Relaxed structures: Fm-3m CaO(100) on P-3m1 BaMg2Sb2(0001)

5 cells of CaO(100) on 3 of BaMg2Sb2(0001), with [001] along [11-20]; the film is strained by +3.5% and −0.4% in the plane and −0.5% along its normal. The learned potential PET-MAD placed the film on the substrate, for up to three pairs of terminations. DFT then relaxed up to 6 Å on each side of the interface, with the rest of the substrate held and the rest of the film rigid, and the same atoms of each slab alone.

The interface (9 Ba, 40 Ca, 18 Mg, 40 O and 18 Sb atoms), relaxed in r2SCAN+rVV10:
125
Lattice="4.7759 0 0 -2.3879 12.4081 0 0 0 56" pbc="T T F"
Mg 2.384 1.381 7.34
Mg -0.004 5.517 7.34
Mg 2.384 9.653 7.34
Sb -0.002 2.758 7.873
Sb 2.386 6.894 7.873
Sb -0.002 11.03 7.873
Ba 0.001 0.003 10.178
Ba 2.389 4.139 10.178
Ba 0.001 8.275 10.178
Sb 2.388 1.379 12.36
Sb 0 5.515 12.36
Sb 2.388 9.651 12.36
Mg 0 2.757 13.237
Mg 2.388 6.893 13.237
Mg 0 11.029 13.237
Mg 2.388 1.379 15.256
Mg 0 5.515 15.256
Mg 2.388 9.651 15.256
Sb 0 2.757 16.133
Sb 2.388 6.893 16.133
Sb 0 11.029 16.133
Ba 0 0 18.321
Ba 2.388 4.136 18.321
Ba 0 8.272 18.321
Sb 2.388 1.379 20.509
Sb 0 5.515 20.509
Sb 2.388 9.651 20.509
Mg 0 2.757 21.387
Mg 2.388 6.893 21.387
Mg 0 11.029 21.387
Mg 2.388 1.379 23.405
Mg 0 5.515 23.405
Mg 2.388 9.651 23.405
Sb 0 2.757 24.282
Sb 2.388 6.893 24.282
Sb 0 11.029 24.282
Ba 2.388 4.069 26.45
Ba 0.001 8.351 26.469
Ba 2.389 12.384 26.463
Sb 2.39 1.355 28.602
Sb 0.001 5.379 28.75
Sb 2.39 9.714 28.801
Mg 2.389 6.881 28.883
Mg 0.002 2.32 29.702
Mg 0.003 11.2 29.697
O 0.003 2.031 31.704
O 0.003 11.377 31.732
Ca 2.392 1.963 31.9
Ca 2.392 11.309 31.922
Ca 0.004 4.425 32.039
Ca 0.005 8.951 32.03
O 2.392 4.268 32.19
Ca 2.393 6.663 32.17
O 0.004 6.704 32.276
O 2.392 9.048 32.254
Ca 0.004 1.731 34.317
O 2.392 1.663 34.284
Ca 0.004 11.617 34.324
O 2.392 11.677 34.275
O 0.004 4.155 34.439
Ca 2.393 4.195 34.438
O 0.004 9.194 34.441
Ca 0.004 6.673 34.496
O 2.392 6.656 34.484
Ca 2.392 9.13 34.461
O 0.004 1.706 36.787
Ca 2.392 1.706 36.787
Ca 0.004 4.188 36.787
O 2.392 4.188 36.787
O 0.004 6.669 36.787
Ca 2.392 6.669 36.787
Ca 0.004 9.151 36.787
O 2.392 9.151 36.787
O 0.004 11.632 36.787
Ca 2.392 11.632 36.787
Ca 0.004 1.706 39.172
O 2.392 1.706 39.172
O 0.004 4.188 39.172
Ca 2.392 4.188 39.172
Ca 0.004 6.669 39.172
O 2.392 6.669 39.172
O 0.004 9.151 39.172
Ca 2.392 9.151 39.172
Ca 0.004 11.632 39.172
O 2.392 11.632 39.172
O 0.004 1.706 41.556
Ca 2.392 1.706 41.556
Ca 0.004 4.188 41.556
O 2.392 4.188 41.556
O 0.004 6.669 41.556
Ca 2.392 6.669 41.556
Ca 0.004 9.151 41.556
O 2.392 9.151 41.556
O 0.004 11.632 41.556
Ca 2.392 11.632 41.556
Ca 0.004 1.706 43.941
O 2.392 1.706 43.941
O 0.004 4.188 43.941
Ca 2.392 4.188 43.941
Ca 0.004 6.669 43.941
O 2.392 6.669 43.941
O 0.004 9.151 43.941
Ca 2.392 9.151 43.941
Ca 0.004 11.632 43.941
O 2.392 11.632 43.941
O 0.003 1.704 46.31
Ca 2.393 1.707 46.318
Ca 0.005 4.189 46.318
O 2.391 4.186 46.31
O 0.003 6.667 46.31
Ca 2.393 6.671 46.318
O 2.391 9.149 46.31
Ca 0.005 9.152 46.318
O 0.003 11.63 46.31
Ca 2.393 11.634 46.318
O 2.392 1.702 48.635
O 0.004 4.183 48.635
O 2.392 6.665 48.635
O 0.004 9.146 48.635
O 2.392 11.628 48.635
Ca 0.005 1.705 48.662
Ca 2.393 4.186 48.662
Ca 0.005 6.668 48.662
Ca 2.393 9.149 48.662
Ca 0.005 11.631 48.662

The strained slab of Fm-3m CaO(100) alone (40 Ca and 40 O atoms), relaxed in r2SCAN+rVV10:
80
Lattice="4.7759 0 0 -2.3879 12.4081 0 0 0 30.24" pbc="T T F"
Ca 2.394 1.702 6.832
Ca 0.006 4.184 6.832
Ca 2.394 6.665 6.832
Ca 0.006 9.147 6.832
Ca 2.394 11.629 6.832
O 0.006 1.701 6.851
O 2.393 4.183 6.851
O 0.006 6.664 6.851
O 2.394 9.146 6.851
O 0.006 11.628 6.851
Ca 0.006 1.702 9.172
O 2.394 1.702 9.162
O 0.006 4.184 9.162
Ca 2.394 4.184 9.172
Ca 0.006 6.665 9.172
O 2.394 6.665 9.162
O 0.006 9.147 9.162
Ca 2.394 9.147 9.172
Ca 0.006 11.629 9.172
O 2.394 11.629 9.162
O 0.006 1.703 11.543
Ca 2.394 1.703 11.543
Ca 0.006 4.184 11.543
O 2.394 4.184 11.543
O 0.006 6.666 11.543
Ca 2.394 6.666 11.543
Ca 0.006 9.148 11.543
O 2.394 9.148 11.543
O 0.006 11.629 11.543
Ca 2.394 11.629 11.543
Ca 0.006 1.703 13.928
O 2.394 1.703 13.928
O 0.006 4.184 13.928
Ca 2.394 4.184 13.928
Ca 0.006 6.666 13.928
O 2.394 6.666 13.928
O 0.006 9.148 13.928
Ca 2.394 9.148 13.928
Ca 0.006 11.629 13.928
O 2.394 11.629 13.928
O 0.006 1.703 16.313
Ca 2.394 1.703 16.313
Ca 0.006 4.184 16.313
O 2.394 4.184 16.313
O 0.006 6.666 16.313
Ca 2.394 6.666 16.313
Ca 0.006 9.148 16.313
O 2.394 9.148 16.313
O 0.006 11.629 16.313
Ca 2.394 11.629 16.313
Ca 0.006 1.703 18.698
O 2.394 1.703 18.698
O 0.006 4.184 18.698
Ca 2.394 4.184 18.698
Ca 0.006 6.666 18.698
O 2.394 6.666 18.698
O 0.006 9.148 18.698
Ca 2.394 9.148 18.698
Ca 0.006 11.629 18.698
O 2.394 11.629 18.698
O 0.005 1.701 21.066
Ca 2.394 1.704 21.074
Ca 0.006 4.186 21.074
O 2.393 4.182 21.066
O 0.005 6.664 21.066
Ca 2.394 6.667 21.074
Ca 0.007 9.149 21.074
O 2.393 9.146 21.066
O 0.005 11.627 21.066
Ca 2.394 11.631 21.074
Ca 0.007 1.701 23.418
O 2.393 1.698 23.391
O 0.005 4.18 23.391
Ca 2.394 4.183 23.418
Ca 0.007 6.664 23.418
O 2.393 6.662 23.391
O 0.005 9.143 23.391
Ca 2.394 9.146 23.418
Ca 0.007 11.628 23.418
O 2.393 11.625 23.391
